Relaxed point defects in BiInTeO6 (P312)

Each is one defect in a periodic cell, named by the atoms that it adds and removes. Nearby atoms may have rearranged, and its site needn't be the most stable one. Unless it was free, the lattice is the bulk crystal's, which may come from another functional.

One interstitial H atom (Bi8HIn8O48Te8, charge +1), loosely relaxed in r2SCAN:
73
Lattice="0 0 9.8218 5.4087 9.3682 0 -5.4087 9.3682 0" pbc="T T T"
Bi 0.14 9.328 0.036
Bi 2.699 14.034 0.003
H -2.786 9.606 0.208
O -3.289 9.532 1.144
O 1.587 15.702 1.327
O -0.915 16.947 1.345
O -0.753 4.825 1.371
O 1.591 6.311 1.399
O -0.826 7.609 1.398
O 1.987 9.49 1.388
O -1.044 11.006 1.377
O 4.297 10.973 1.359
O -3.487 12.321 1.377
O 1.884 12.28 1.395
O -0.734 14.183 1.365
In 0.021 3.107 2.413
In -2.696 7.78 2.438
Te -0.006 15.621 2.428
Te -0.002 6.226 2.481
In 2.69 7.787 2.521
Te 2.728 10.924 2.489
Te -2.627 10.977 2.458
In 0.049 12.511 2.483
O -4.29 10.889 3.401
O -1.986 9.497 3.493
O 0.78 14.24 3.529
O -1.588 15.649 3.549
O 0.835 17.028 3.47
O 0.739 4.798 3.552
O -1.615 6.289 3.553
O 0.841 7.575 3.599
O 3.472 9.495 3.566
O 1.12 10.97 3.557
O -1.801 12.269 3.601
O 3.604 12.262 3.561
Bi -2.705 4.685 4.92
Bi 2.696 4.688 4.931
Bi -0.017 9.349 4.936
Bi 0.009 18.714 4.912
O -0.853 16.966 6.236
O -0.784 4.848 6.298
O 1.561 6.293 6.267
O -3.443 9.498 6.329
O 1.917 9.507 6.266
O 4.27 10.972 6.278
O -3.58 12.264 6.281
O 1.806 12.287 6.285
O -0.744 14.176 6.257
O 1.606 15.686 6.27
O -0.852 7.648 6.357
O -1.122 10.906 6.404
In 2.691 7.785 7.298
Te 2.668 10.935 7.344
Te -0.002 15.6 7.339
In -0.037 3.127 7.355
Te -0.014 6.241 7.397
In -2.721 7.803 7.423
Te -2.759 10.932 7.42
In -0.042 12.481 7.405
O 3.389 9.481 8.44
O 0.736 14.197 8.447
O -1.617 15.667 8.402
O 0.801 16.97 8.44
O 0.733 4.817 8.46
O -1.61 6.308 8.493
O 0.89 7.574 8.481
O -4.384 10.984 8.469
O 1.093 10.974 8.463
O -1.908 12.302 8.483
O 3.532 12.26 8.455
O -2.116 9.527 8.667
Bi 5.207 9.33 9.748
Bi 2.709 4.733 9.819

One interstitial H atom (Bi8HIn8O48Te8, charge -1), loosely relaxed in r2SCAN:
73
Lattice="0 0 9.8218 5.4087 9.3682 0 -5.4087 9.3682 0" pbc="T T T"
Bi -5.299 9.388 0.019
Bi -0.054 9.504 0.009
O -1.055 11.176 1.197
O -0.725 4.827 1.31
O 1.612 6.292 1.325
O -3.407 9.404 1.25
O 1.888 9.546 1.325
O -3.675 12.243 1.32
O 1.81 12.346 1.335
O -0.722 14.3 1.317
O 1.62 15.713 1.339
O -0.83 17.058 1.328
O -0.813 7.658 1.434
O 4.221 11.013 1.358
Te 0.014 6.22 2.428
In 2.69 7.838 2.352
Te -2.715 10.985 2.418
Te 2.625 10.973 2.416
In -0.034 12.585 2.449
Te 0.021 15.686 2.419
In -0.077 3.114 2.48
In -2.682 7.811 2.478
O 0.754 4.81 3.506
O -1.604 6.199 3.484
O 0.904 7.534 3.54
O 3.331 9.541 3.522
O 1.021 11.013 3.481
O 3.454 12.324 3.533
O -1.87 12.633 3.499
O 0.773 14.279 3.521
O -1.583 15.773 3.493
O 0.847 17.03 3.51
O 0.84 1.578 3.583
O -1.897 8.998 4.082
H -2.527 9.248 4.836
Bi 5.253 9.452 4.828
Bi -2.641 14.15 4.849
Bi -2.711 4.715 4.91
Bi 0.151 9.239 4.96
O -3.419 9.531 6.15
O -1.068 10.975 6.199
O -3.516 12.335 6.194
O -0.698 14.197 6.248
O -0.741 4.896 6.3
O 1.572 6.429 6.327
O -0.843 7.65 6.34
O 2.068 9.522 6.332
O 4.32 11.064 6.263
O 1.891 12.293 6.291
O 1.597 15.709 6.286
O -0.892 16.939 6.339
In 0.044 3.178 7.314
Te -2.683 10.964 7.267
In 0.023 12.486 7.314
Te 0.014 6.298 7.418
In -2.725 7.832 7.368
Te 2.757 10.955 7.4
Te -0.006 15.61 7.373
In 2.721 7.827 7.493
O -4.284 10.994 8.335
O -1.975 9.558 8.378
O -1.841 12.311 8.363
O 0.762 14.194 8.439
O 0.775 4.848 8.464
O -1.606 6.34 8.48
O 0.849 7.631 8.538
O 3.494 9.562 8.501
O 1.122 11.019 8.453
O 3.608 12.325 8.458
O -1.601 15.618 8.493
O 0.849 16.977 8.473
Bi -2.706 4.708 9.814
Bi -2.699 14.014 9.82

One interstitial H atom (Bi8HIn8O48Te8, atomic moments summing to 0.9 μB), loosely relaxed in r2SCAN:
73
Lattice="0 0 9.8218 5.4087 9.3682 0 -5.4087 9.3682 0" pbc="T T T"
Bi -0.019 9.435 0.004
O -0.766 4.869 1.34
O 1.587 6.316 1.336
O -3.444 9.453 1.341
O 1.919 9.532 1.344
O -1.062 11.038 1.337
O -3.65 12.31 1.307
O -0.732 14.238 1.335
O 1.607 15.698 1.344
O -0.842 17.014 1.333
O -0.837 7.674 1.435
O 4.256 11.007 1.356
O 1.826 12.33 1.354
In -0.076 3.157 2.448
In 2.699 7.82 2.385
Te -2.772 11.013 2.411
Te 2.661 10.961 2.424
Te 0.006 15.642 2.427
Te 0.003 6.253 2.452
In -2.709 7.799 2.481
In -0.019 12.537 2.47
O 0.743 4.831 3.518
O -1.603 6.272 3.532
O 3.391 9.527 3.525
O -4.466 10.995 3.544
O 1.071 10.999 3.517
O 3.502 12.301 3.541
O -1.882 12.476 3.528
O 0.759 14.241 3.533
O -1.603 15.712 3.496
O 0.83 16.999 3.522
O 0.896 7.574 3.553
O -1.983 9.265 3.933
H -2.547 9.403 4.751
Bi -2.705 4.702 4.915
Bi 2.738 4.745 4.881
Bi 5.284 9.419 4.855
Bi 0.154 9.306 4.965
O -3.367 9.541 6.136
O -1.057 11.002 6.244
O -3.512 12.33 6.238
O -0.735 4.867 6.279
O 1.587 6.379 6.295
O -0.836 7.639 6.301
O 2.041 9.527 6.3
O 4.312 11.04 6.259
O 1.882 12.305 6.293
O -0.713 14.207 6.252
O 1.606 15.71 6.262
O -0.876 16.973 6.288
In 0.036 3.155 7.326
In -2.707 7.832 7.348
Te -2.671 10.956 7.306
In 0.021 12.507 7.348
Te 0.004 15.63 7.344
Te 0.013 6.278 7.384
In 2.714 7.819 7.43
Te 2.744 10.961 7.392
O -1.606 6.325 8.45
O -1.974 9.536 8.41
O -4.293 10.967 8.351
O 1.122 11.006 8.449
O -1.835 12.295 8.429
O 0.761 14.224 8.434
O 0.854 16.995 8.437
O 0.765 4.843 8.452
O 0.858 7.615 8.496
O 3.484 9.54 8.47
O 3.602 12.312 8.459
O -1.591 15.66 8.455
Bi -2.71 4.708 9.805
Bi 2.703 4.702 9.791
Bi -5.36 9.37 9.811
